Relaxed structures: amorphous Si73H27 at 1.958 g/cm³

A learned potential made each cell by melting and quenching, and DFT then relaxed it at 0 K.

A cell of the glass, at a fixed density (H34Si91), relaxed in r2SCAN+rVV10:
125
Lattice="12.9991 0 0 0 12.9991 0 0 0 12.9991" pbc="T T T"
Si 0.289 10.235 0.362
Si 10.925 10.369 0.39
H 3.882 0.815 0.567
H 1.965 2.207 0.634
Si 6.819 0.492 0.656
Si 7.96 7.661 0.695
Si 10.536 5.302 0.814
Si 1.69 6.388 0.767
Si 8.258 2.326 0.921
H 5.44 0.818 1.085
Si 8.225 5.37 1.121
Si 1.889 8.658 1.064
Si 1.258 12.294 1.079
H 4.146 4.222 1.23
Si 12.027 3.56 1.313
Si 6.038 8.784 1.379
Si 10.173 12.363 1.44
Si 9.999 8.583 1.628
H 0.141 0.114 1.66
Si 3.478 5.353 1.943
Si 0.166 5.453 2.153
Si 7.912 12.208 2.189
H 4.149 11.974 2.406
Si 11.332 6.857 2.505
Si 4.979 7.086 2.665
Si 8.227 3.768 2.815
Si 2.734 11.747 2.833
Si 7.024 10.222 2.967
Si 2.274 9.502 3.201
Si 11.336 0.023 3.411
Si 11.765 2.407 3.408
H 6.859 3.729 3.398
H 4.818 2.889 3.591
Si 9.023 9.245 3.64
Si 1.832 4.813 3.68
H 8.107 1.898 3.779
Si 0.11 9.09 4.003
H 2.471 12.586 4.037
Si 7.733 0.493 4.142
Si 3.696 8.11 4.332
Si 9.98 3.733 4.394
Si 6.341 6.781 4.542
Si 10.536 6.017 4.552
Si 0.699 2.936 4.689
Si 12.324 11.19 4.731
H 1.539 1.711 4.775
Si 8.58 7.312 4.928
H 4.722 12.914 4.937
Si 4.977 2.87 5.078
Si 9.695 12.818 5.052
Si 6.505 10.641 5.203
Si 2.417 6.414 5.266
Si 10.112 10.543 5.253
Si 5.869 0.69 5.499
H 3.584 2.818 5.611
Si 5.379 8.769 5.808
Si 5.698 4.972 5.9
Si 0.755 7.883 5.945
Si 12.26 6.135 6.175
H 10.178 0.516 6.273
H 12.597 0.844 6.393
H 2.841 0.99 6.42
H 3.2 11.606 6.397
Si 9.166 3.509 6.645
Si 0.081 12.436 6.604
Si 12.944 3.921 6.736
Si 8.322 10.211 6.671
H 8.438 2.21 6.842
Si 3.702 5.499 7.007
Si 2.398 12.7 7.011
Si 7.572 5.121 7.268
Si 7.97 7.518 7.27
H 3.163 4.239 7.592
Si 6.235 0.011 7.732
H 1.085 4.028 7.691
H 2.297 10.002 7.793
Si 1.856 8.579 7.954
H 5.183 11.987 7.989
H 10.323 1.396 8.121
Si 5.816 8.354 8.124
Si 10.95 3.812 8.179
Si 11.333 6.109 8.247
Si 8.21 11.854 8.341
Si 9.886 7.861 8.536
H 5.947 1.175 8.619
Si 3.794 7.232 8.565
Si 11.977 11.798 8.588
Si 10.06 0.161 8.915
H 5.676 3.299 9.001
Si 11.296 9.654 9.139
Si 6.777 4.275 9.275
Si 2.735 12.678 9.33
H 12.651 1.688 9.411
Si 0.293 8.56 9.703
H 3.786 11.699 9.744
H 0.912 5.366 10.056
Si 12.788 6.347 10.095
Si 0.668 12.038 10.207
Si 6.395 9.24 10.377
H 3.299 2.851 10.547
Si 8.027 10.848 10.484
Si 10.574 3.851 10.62
H 5.84 0.026 10.675
Si 0.259 1.322 10.739
Si 2.568 1.556 10.717
Si 8.319 3.217 10.705
Si 9.633 7.607 10.818
Si 8.93 0.971 10.852
Si 3.823 6.676 10.866
H 2.905 5.524 11.05
Si 6.038 5.689 11.025
Si 10.108 9.897 11.195
Si 1.182 9.997 11.25
Si 7.464 7.436 11.407
Si 7.079 12.742 11.461
Si 11.048 5.936 11.588
Si 3.111 8.765 12.024
Si 11.831 2.492 12.203
H 1.422 6.119 12.332
Si 5.135 9.778 12.344
Si 6.997 4.013 12.56
H 4.94 11.246 12.58
Si 10.051 1.183 12.909
H 5.742 3.266 12.906
Si 2.531 0.973 12.988

A cell of the glass, at a fixed density (H34Si92), relaxed in r2SCAN+rVV10:
126
Lattice="13.0459 0 0 0 13.0459 0 0 0 13.0459" pbc="T T T"
Si 7.433 0.619 0.18
Si 3.262 10.206 0.224
H 7.783 9.844 0.406
H 3.907 1.038 0.521
H 9.899 4.536 0.499
Si 2.727 5.99 0.479
Si 6.649 5.298 0.564
Si 9.876 7.473 0.877
Si 1.18 10.742 0.986
H 6.307 0.27 1.106
H 5.189 7.934 1.142
Si 0.568 6.541 1.202
Si 11.306 9.203 1.195
H 4.371 10.298 1.222
Si 0.969 0.039 1.317
Si 11.062 2.198 1.314
Si 11.73 0.015 1.55
H 0.713 3.317 1.545
Si 8.83 1.81 1.707
Si 7.635 3.752 1.99
Si 5.641 6.827 2.043
H 10.382 10.055 1.99
Si 0.311 8.781 2.139
H 1.777 0.643 2.422
Si 12.604 3.41 2.513
Si 3.67 5.791 2.59
H 6.377 3.384 2.727
H 7.846 10.459 2.744
Si 12.295 5.665 2.949
Si 10.212 6.742 2.993
H 3.42 8.616 3.005
H 3.744 4.408 3.131
Si 8.813 5.015 3.475
H 10.239 10.984 3.558
Si 10.965 12.268 3.63
H 2.066 11.189 3.665
Si 9.227 0.825 3.89
Si 2.942 7.533 3.947
Si 6.479 7.829 3.982
Si 7.928 9.669 4.007
H 9.769 4.064 4.239
Si 0.851 8.458 4.423
H 7.971 0.265 4.48
H 2.07 3.031 4.488
Si 9.888 8.504 4.517
Si 0.58 3.034 4.577
H 11.137 9.312 4.654
H 6.015 4.913 4.941
Si 7.209 5.812 4.886
Si 1.532 10.652 4.959
H 5.011 12.815 4.993
Si 12.643 5.096 5.208
Si 4.651 8.097 5.437
Si 12.63 12.088 5.408
Si 10.379 1.927 5.634
Si 12.692 1.358 5.855
Si 10.514 4.243 5.952
Si 7.267 10.75 6
Si 3.604 10.147 6.116
Si 5.199 11.865 6.132
Si 0.139 7.111 6.235
H 5.683 2.812 6.426
H 8.323 11.722 6.412
H 2.717 4.367 6.649
Si 8.665 5.585 6.664
Si 9.361 7.784 6.674
H 1.362 7.047 7.111
H 10.076 11.443 7.175
H 1.766 12.678 7.16
Si 5.708 7.294 7.427
Si 7.477 8.947 7.516
Si 11.534 11.562 7.465
H 8.262 3.081 7.602
Si 11.442 7.67 7.688
Si 9.49 2.254 7.766
Si 5.513 3.388 7.801
Si 3.226 3.917 7.981
Si 12.938 2 8.074
Si 6.824 5.329 8.054
Si 4.769 12.831 8.235
Si 11.372 3.631 8.422
Si 3.386 9.508 8.36
Si 2.436 13.014 8.46
H 7.383 1.057 8.585
Si 12.203 9.659 8.597
Si 2.031 2.181 8.941
Si 11.781 0.224 9.072
Si 6.075 1.514 9.137
Si 4.112 7.416 9.106
Si 11.424 5.849 9.162
H 8.41 11.377 9.234
Si 1.33 9.666 9.296
Si 8.124 9.944 9.531
Si 2.714 5.523 9.6
Si 4.65 11.02 9.618
Si 9.733 1.053 9.719
H 8.726 0.16 10.335
Si 7.254 5.365 10.35
Si 0.454 5.917 10.335
H 9.384 7.452 10.304
Si 1.518 11.753 10.287
Si 10.592 2.983 10.632
Si 9.584 5.096 10.571
Si 6.206 9.945 10.831
Si 9.628 8.816 10.89
Si 11.925 9.214 10.89
Si 0.981 8.084 10.964
Si 12.704 12.829 11.146
Si 2.502 2.378 11.244
Si 4.969 7.959 11.184
Si 6.15 1.762 11.53
Si 3.475 11.716 11.504
Si 3.378 4.543 11.658
Si 5.739 4.093 11.789
Si 6.909 6.956 12.004
Si 4.077 0.868 12.087
H 6.361 10.745 12.078
Si 0.761 1.395 12.377
Si 12.124 2.982 12.444
Si 2.951 8.063 12.412
Si 12.642 5.297 12.471
Si 10.805 12.308 12.523
Si 10.359 5.652 12.648
Si 12.288 10.572 12.65
H 7.957 12.387 12.677
Si 8.312 8.626 12.795

A cell of the glass, at a fixed density (H34Si92), relaxed in r2SCAN+rVV10:
126
Lattice="13.0459 0 0 0 13.0459 0 0 0 13.0459" pbc="T T T"
Si 12.29 2.38 0.12
Si 7.334 10.823 0.117
Si 1.57 2.632 0.155
Si 2.094 4.874 0.524
Si 11.945 9.834 0.517
Si 4.639 7.704 0.621
Si 12.998 5.777 0.664
Si 8.371 8.821 0.76
Si 2.547 8.823 0.905
Si 3.913 11.719 1.087
Si 0.322 8.049 1.208
Si 10.014 12.529 1.246
Si 1.58 12.257 1.335
Si 7.42 1.57 1.374
Si 5.426 2.685 1.594
Si 11.026 1.542 1.814
Si 7.771 12.389 1.791
H 2.629 4.879 1.928
Si 9.009 5.037 1.933
Si 1.881 1.391 2.045
H 2.825 9.667 2.112
Si 9.149 2.735 2.422
Si 10.929 10.757 2.39
H 0.079 8.062 2.692
Si 5.277 7.363 2.821
Si 4.018 1.418 2.922
Si 12.615 5.141 2.905
Si 6.966 5.714 2.906
H 0.901 1.821 3.089
H 12.024 3.781 3.09
Si 8.749 8.432 3.063
Si 0.438 11.749 3.299
Si 4.691 12.27 3.304
Si 11.398 12.936 3.352
Si 5.878 3.801 3.565
H 0.869 5.168 3.632
H 11.718 6.129 3.554
Si 6.626 9.11 3.697
H 0.32 10.316 3.679
Si 6.861 11.452 3.687
Si 9.018 6.306 3.857
H 4.601 4.222 4.191
H 2.029 9.251 4.182
H 3.894 2.091 4.252
Si 10.025 9.893 4.349
H 3.055 5.511 4.389
H 0.977 12.478 4.475
Si 3.896 6.715 4.613
Si 9.176 2.312 4.714
Si 10.035 0.19 5.238
H 12.7 8.502 5.171
Si 7.005 2.792 5.349
H 10.117 3.282 5.337
Si 2.631 8.519 5.326
Si 8.547 11.393 5.401
Si 3.777 11.917 5.436
H 2.293 11.851 5.498
H 12.275 6.51 5.837
H 11.94 4.152 5.909
Si 11.827 9.479 5.856
H 12.539 10.793 5.928
Si 6.269 8.827 5.977
Si 9.298 6.051 6.18
H 1.539 8.114 6.247
Si 5.584 6.598 6.258
H 10.96 0.305 6.399
Si 7.218 4.908 6.381
Si 4.251 9.841 6.355
Si 11.557 5.429 6.573
H 2.91 1.574 6.732
Si 4.018 0.608 7.015
Si 7.91 9.927 7.22
Si 6.109 1.641 7.274
H 10.167 3.441 7.605
H 4.909 6.589 7.601
Si 9.123 7.937 7.595
H 1.695 12.13 8.033
H 2.261 7.26 8.06
Si 11.174 8.908 8.061
H 3.219 4.218 8.227
H 10.267 0.086 8.316
Si 6.365 3.81 8.257
H 1.024 5.388 8.35
H 0.211 1.303 8.621
Si 3.067 12.188 8.63
Si 12.614 5.509 8.668
Si 3.883 9.954 8.654
H 10.827 10.233 8.675
Si 7.153 0.274 8.893
Si 9.912 3.185 9.059
Si 9.382 0.91 9.19
Si 4.35 4.402 9.185
Si 2.776 7.967 9.263
Si 7.421 11 9.316
Si 8.349 6.865 9.558
Si 8.064 4.482 9.685
Si 12.107 7.527 9.73
H 0.18 11.323 9.703
Si 0.178 1.837 10.017
Si 11.935 3.814 10.106
Si 5.624 9.789 10.218
Si 4.304 6.464 10.295
Si 6.39 7.612 10.608
Si 0.995 8.52 10.655
Si 4.409 2.724 10.833
Si 6.092 1.05 10.895
Si 1 10.893 10.882
Si 2.765 12.516 10.886
Si 10.12 7.245 11.102
Si 2.239 1.736 11.156
Si 8.807 11.109 11.302
Si 9.696 0.266 11.391
Si 12.002 0.621 11.676
Si 7.699 4.061 11.941
H 1.254 7.815 11.946
Si 4.746 12.56 12.1
Si 7.983 1.722 12.175
Si 10.039 9.279 12.255
Si 11.534 4.435 12.366
Si 3.941 5.815 12.518
Si 5.356 3.963 12.641
Si 5.177 10.294 12.556
Si 9.446 5.471 12.7
Si 13.003 11.774 12.743
H 2.374 9.771 12.812
Si 6.901 7.208 12.881

A cell of the glass, at a fixed density (H34Si92), relaxed in r2SCAN+rVV10:
126
Lattice="13.0459 0 0 0 13.0459 0 0 0 13.0459" pbc="T T T"
Si 2.644 8.938 0.047
Si 2.774 0.009 0.091
Si 0.541 9.894 0.165
Si 7.411 4.174 0.273
Si 9.666 4.721 0.293
Si 5.881 7.896 0.316
H 7.211 8.569 0.425
H 9.385 0.242 0.659
Si 12.621 1.881 0.692
Si 3.722 5.201 0.742
H 0.935 6.548 0.684
H 12.566 9.082 0.886
Si 7.957 0.347 1.091
Si 5.96 5.765 1.175
Si 1.356 11.683 1.332
H 0.632 4.566 1.364
H 12.446 3.022 1.64
H 10.154 5.261 1.596
Si 4.295 9.005 1.662
H 8.013 10.35 1.711
Si 3.617 1.517 1.763
Si 5.023 11.208 1.928
Si 7.414 2.42 1.96
Si 0.033 0.245 2.275
Si 7.328 11.518 2.334
Si 0.868 4.073 2.747
H 12.561 7.861 2.704
Si 2.98 4.925 2.931
H 0.907 2.611 3.043
H 6.735 8.617 3.024
Si 3.011 11.83 2.984
H 11.919 12.848 3.093
Si 5.433 1.965 3.186
H 10.32 2.733 3.303
Si 2.064 0.928 3.385
H 10.982 4.877 3.396
Si 6.272 5.755 3.552
Si 8.896 2.935 3.701
H 7.814 11.592 3.737
Si 3.831 8.432 3.863
Si 13.032 7.217 3.967
Si 12.289 5.029 4.067
Si 2.268 6.777 4.143
Si 4.737 4.043 4.157
Si 6.084 8.025 4.244
H 12.88 11.141 4.179
H 9.326 6.176 4.329
Si 8.31 5.086 4.403
H 12.266 1.462 4.69
Si 2.819 10.32 4.671
Si 6.098 0.758 5.145
Si 0.572 10.42 5.258
Si 8.273 1.549 5.494
H 10.952 8.905 5.54
Si 2.224 1.693 5.622
H 9.248 0.434 5.709
H 8.632 9.313 5.651
Si 12.382 8.528 5.763
Si 7.157 9.38 5.867
Si 6.294 11.599 5.948
Si 12.96 1.795 5.973
Si 3.365 3.793 6.042
Si 12.397 4.047 6.173
Si 2.28 5.838 6.31
H 9.704 2.997 6.415
Si 4.097 11.182 6.367
Si 7.471 4.89 6.574
H 9.788 6.815 6.821
H 10.905 12.686 7.111
Si 2.73 12.942 7.085
Si 0.877 11.541 7.22
H 6.826 11.979 7.311
Si 5.464 1.609 7.362
Si 7.489 2.672 7.402
Si 10.508 3.823 7.365
Si 12.262 0.125 7.51
Si 3.862 7.04 7.463
Si 0.416 5.42 7.648
Si 6.07 6.373 7.614
Si 9.266 5.739 7.726
H 9.697 9.016 7.716
Si 4.136 9.324 7.72
Si 12.465 7.551 7.918
Si 6.452 8.692 8.006
Si 4.306 3.45 8.117
Si 2.084 9.961 8.632
H 9.365 11.237 8.576
Si 10.452 8.346 8.81
H 3.13 3.021 8.932
Si 2.86 0.336 9.388
Si 10.575 2.747 9.399
Si 5.523 5 9.45
Si 5.225 0.713 9.504
Si 12.168 1.009 9.64
Si 8.253 2.383 9.639
Si 0.709 8.418 9.676
Si 0.751 4.399 9.779
Si 3.906 6.625 9.848
Si 9.027 6.799 9.811
H 10.857 9.425 9.76
Si 9.26 11.675 9.994
Si 1.234 2.015 10.107
Si 7.338 8.417 10.119
Si 7.499 0.197 10.214
Si 2.251 11.368 10.431
Si 1.733 6.405 10.648
Si 11.667 4.239 10.802
Si 11.435 12.173 10.849
Si 6.856 3.767 11.012
Si 0.115 10.445 10.98
Si 5.207 8.175 11.084
Si 8.467 10.007 11.391
Si 5.271 2.145 11.492
Si 10.405 6.064 11.546
Si 3.922 10.118 11.503
H 9.92 1.861 11.928
H 11.246 7.205 12.028
H 9.547 9.352 12.187
Si 6.532 0.33 12.304
H 7.535 10.667 12.349
H 11.233 12.488 12.3
Si 1.568 1.924 12.404
Si 10.882 2.833 12.546
Si 4.774 11.893 12.75
Si 2.163 6.685 12.887
Si 3.554 3.017 12.995

A cell of the glass, at a fixed density (H34Si92), relaxed in r2SCAN+rVV10:
126
Lattice="13.0459 0 0 0 13.0459 0 0 0 13.0459" pbc="T T T"
Si 7.647 6.875 0.55
Si 5.713 12.983 0.535
Si 3.454 0.483 0.585
Si 10.81 12.701 0.775
Si 9.389 1.606 0.893
Si 2.911 2.693 0.919
Si 4.398 9.128 1
Si 7.534 9.792 1.166
Si 2.201 9.837 1.31
Si 0.722 2.983 1.568
Si 10.983 5.004 1.639
Si 5.611 10.975 1.721
Si 7.235 1.226 1.777
Si 1.555 6.551 1.782
Si 9.468 10.928 1.782
Si 6.556 3.48 1.917
Si 10.704 8.91 1.859
Si 9.514 6.865 1.974
Si 5.501 7.255 1.969
Si 2.302 12.05 1.981
Si 12.972 12.606 2.2
Si 4.293 3.662 2.459
Si 0.092 4.985 2.548
Si 10.002 3.071 2.646
Si 3.618 5.897 2.639
Si 1.188 8.566 2.953
Si 0.229 1.583 3.313
Si 4.184 11.613 3.528
Si 8.068 4.016 3.633
Si 12.09 9.101 3.688
Si 8.54 6.283 4.033
Si 9.046 11.755 3.988
Si 7.507 0.6 4.091
Si 12.516 11.344 4.092
Si 6.409 7.324 4.169
Si 11.23 1.896 4.345
Si 3.98 2.422 4.409
Si 5.193 0.394 4.63
Si 0.685 4.7 4.837
Si 2.7 6.23 4.837
Si 1.912 1.443 4.913
H 0.738 11.383 4.883
Si 2.32 8.505 4.965
Si 10.871 12.729 5.028
H 2.258 13.036 5.055
Si 4.063 10.027 5.288
Si 8.168 2.514 5.444
Si 4.891 6.096 5.633
Si 6.253 9.21 5.573
Si 7.526 11.219 5.616
Si 11.333 8.374 5.809
Si 9.928 6.497 5.913
H 5.038 0.101 6.09
Si 4.665 3.848 6.11
H 1.373 8.84 6.071
H 1.394 1.867 6.245
Si 11.72 4.987 6.215
Si 10.451 2.93 6.31
H 12.572 7.809 6.428
H 3.713 10.801 6.518
Si 6.502 2.905 7.048
H 5.087 6.663 7.006
H 0.959 11.468 7.065
H 3.622 3.894 7.192
Si 10.399 12.283 7.288
H 2.882 12.888 7.328
Si 10.754 9.969 7.432
Si 7.089 8.336 7.641
Si 8.476 6.368 7.789
Si 8.116 12.088 7.797
Si 1.783 12.214 8.052
H 4.315 0.82 8.16
H 1.104 4.977 8.335
Si 12.709 5.371 8.343
Si 8.635 9.872 8.428
H 0.719 2.147 8.51
Si 7.428 4.359 8.556
H 6.003 8.466 8.645
Si 5.439 1.638 8.683
Si 10.385 2.374 8.667
H 0.551 9.891 9.003
H 2.375 11.249 9.012
Si 0.45 0.795 9.084
H 5.244 6.725 9.074
Si 11.242 0.304 9.193
Si 12.189 9.461 9.195
H 6.279 4.922 9.304
Si 7.226 0.502 9.549
Si 12.019 7.194 9.575
Si 11.161 4.304 9.714
H 3.149 5.844 9.732
Si 9.846 6.307 9.69
Si 8.415 2.579 9.858
H 3.095 2.98 10.281
Si 4.416 6.439 10.252
H 3.189 0.351 10.422
H 7.125 7.166 10.547
Si 4.557 2.807 10.553
Si 8.975 9.548 10.715
H 4.993 11.981 10.812
H 4.093 7.718 10.936
H 1.31 9.665 11.182
Si 11.172 10.149 11.168
Si 8.411 7.335 11.303
Si 0.354 0.665 11.417
H 6.17 9.351 11.41
Si 6.32 12.364 11.395
H 2.501 11.399 11.532
Si 11.421 12.439 11.501
H 4.697 1.759 11.605
Si 5.285 4.761 11.647
Si 2.521 12.879 11.646
H 0.97 3.612 11.69
Si 12.199 6.558 11.838
H 2.39 5.855 11.862
Si 7.202 10.297 11.944
Si 9.016 3.185 12.131
Si 11.165 4.276 12.181
Si 12.997 2.788 12.42
Si 1.358 6.678 12.539
Si 1.109 8.996 12.495
H 2.964 3.362 12.647
H 4.479 8.853 12.587
H 4.344 4.91 12.803
Si 11.854 8.697 12.857
Si 7.254 4.584 12.971

A cell of the glass, at a fixed density (H34Si92), relaxed in r2SCAN+rVV10:
126
Lattice="13.0459 0 0 0 13.0459 0 0 0 13.0459" pbc="T T T"
Si 8.985 1.486 0.04
Si 12.691 8.062 0.002
H 2.831 11.177 0.205
H 6.979 12.284 0.222
Si 12.318 5.718 0.279
Si 5.457 9.488 0.402
H 3.036 2.904 0.549
Si 12.944 2.256 0.638
H 6.424 6.429 0.574
H 8.25 2.438 0.938
Si 11.668 11.887 0.992
Si 0.585 0.052 1.133
H 4.347 0.921 1.261
Si 9.442 9.235 1.432
Si 11.756 9.58 1.492
H 4.754 11.637 1.572
H 1.898 7.712 1.71
Si 9.646 12.791 1.674
H 4.441 5.64 1.78
H 8.992 7.853 1.771
H 5.606 9.548 1.884
Si 12.568 4.233 2.042
Si 4.73 12.937 2.271
H 3.894 3.016 2.363
H 10.067 0.772 2.666
H 9.737 2.777 2.745
H 6.101 0.198 2.767
H 6.071 2.79 3.037
H 11.115 6.243 3.001
Si 4.395 6.44 3.041
H 5.474 7.465 2.99
Si 9.054 10.919 3.03
Si 1.428 1.036 3.115
Si 2.195 7.216 3.096
Si 2.652 3.036 3.18
Si 1.298 4.99 3.323
Si 11.046 3.099 3.367
H 7.677 10.918 3.588
Si 12.241 9.179 3.741
H 7.844 4.168 3.885
H 5.435 11.055 3.893
Si 3.182 12.86 4.038
H 8.501 0.232 4.147
Si 10.985 7.245 4.103
Si 6.54 3.529 4.243
H 9.536 7.616 4.168
Si 12.492 1.5 4.348
H 10.335 4.008 4.546
Si 1.383 8.969 4.547
H 6.183 8.923 4.654
Si 4.851 5.024 4.83
Si 10.833 10.699 4.808
Si 5.713 10.259 5.123
H 3.831 0.578 5.157
Si 2.442 10.988 5.201
Si 3.224 3.449 5.391
Si 11.87 12.636 5.521
Si 8.269 0.283 5.617
Si 1.22 4.624 5.628
Si 6.984 2.144 6.074
Si 9.998 4.436 6.143
H 7.387 7.668 6.145
H 8.644 10.349 6.053
Si 11.289 6.356 6.224
Si 0.078 2.687 6.274
Si 7.446 11.224 6.316
Si 0.844 12.059 6.607
Si 10.211 0.619 6.804
Si 1.381 8.387 6.84
Si 4.094 10.395 6.76
Si 4.666 5.992 6.921
Si 0.451 6.301 7.048
Si 10.969 10.007 7.202
H 5.253 12.855 7.188
Si 10.995 2.729 7.288
Si 8.029 3.827 7.285
Si 3.679 8.142 7.304
Si 3.479 2.32 7.448
Si 1.372 1.19 7.516
Si 7.874 7.385 7.533
Si 5.554 1.217 7.643
Si 10.157 7.846 7.582
Si 0.278 10.214 8.008
Si 6.652 5.495 8.064
Si 3.545 4.464 8.411
Si 7.301 10.773 8.621
Si 9.614 10.951 8.886
Si 9.469 0.205 8.981
Si 1.49 5.485 8.972
Si 9.452 3.337 9.122
Si 6.823 8.622 9.13
Si 11.378 7.096 9.349
Si 4.532 8.441 9.439
Si 7.066 0.741 9.483
Si 0.278 1.741 9.539
Si 5.334 4.85 9.916
Si 13.039 4.018 9.963
Si 10.892 4.954 9.979
Si 1.478 10.5 10.227
Si 3.885 10.559 10.245
H 3.304 1.038 10.295
Si 6.003 11.82 10.28
Si 11.216 1.043 10.458
Si 7.989 2.295 10.941
H 8.669 6.773 10.922
Si 10.597 10.444 10.904
Si 2.002 1.231 11.01
Si 2.151 6.607 10.954
Si 4.461 6.713 10.994
Si 11.447 8.359 11.136
Si 7.804 7.96 11.173
Si 6.101 3.468 11.637
Si 11.805 12.218 11.736
Si 1.558 8.697 11.787
Si 1.08 12.314 11.845
H 5.121 2.373 11.918
Si 0.974 4.859 11.941
Si 10.498 4.772 12.232
Si 8.796 9.802 12.269
Si 11.002 2.451 12.37
Si 6.842 11.093 12.376
Si 3.405 9.998 12.525
Si 1.903 2.878 12.634
Si 6.021 7.411 12.577
H 9.146 5.105 12.774
H 6.249 4.258 12.891
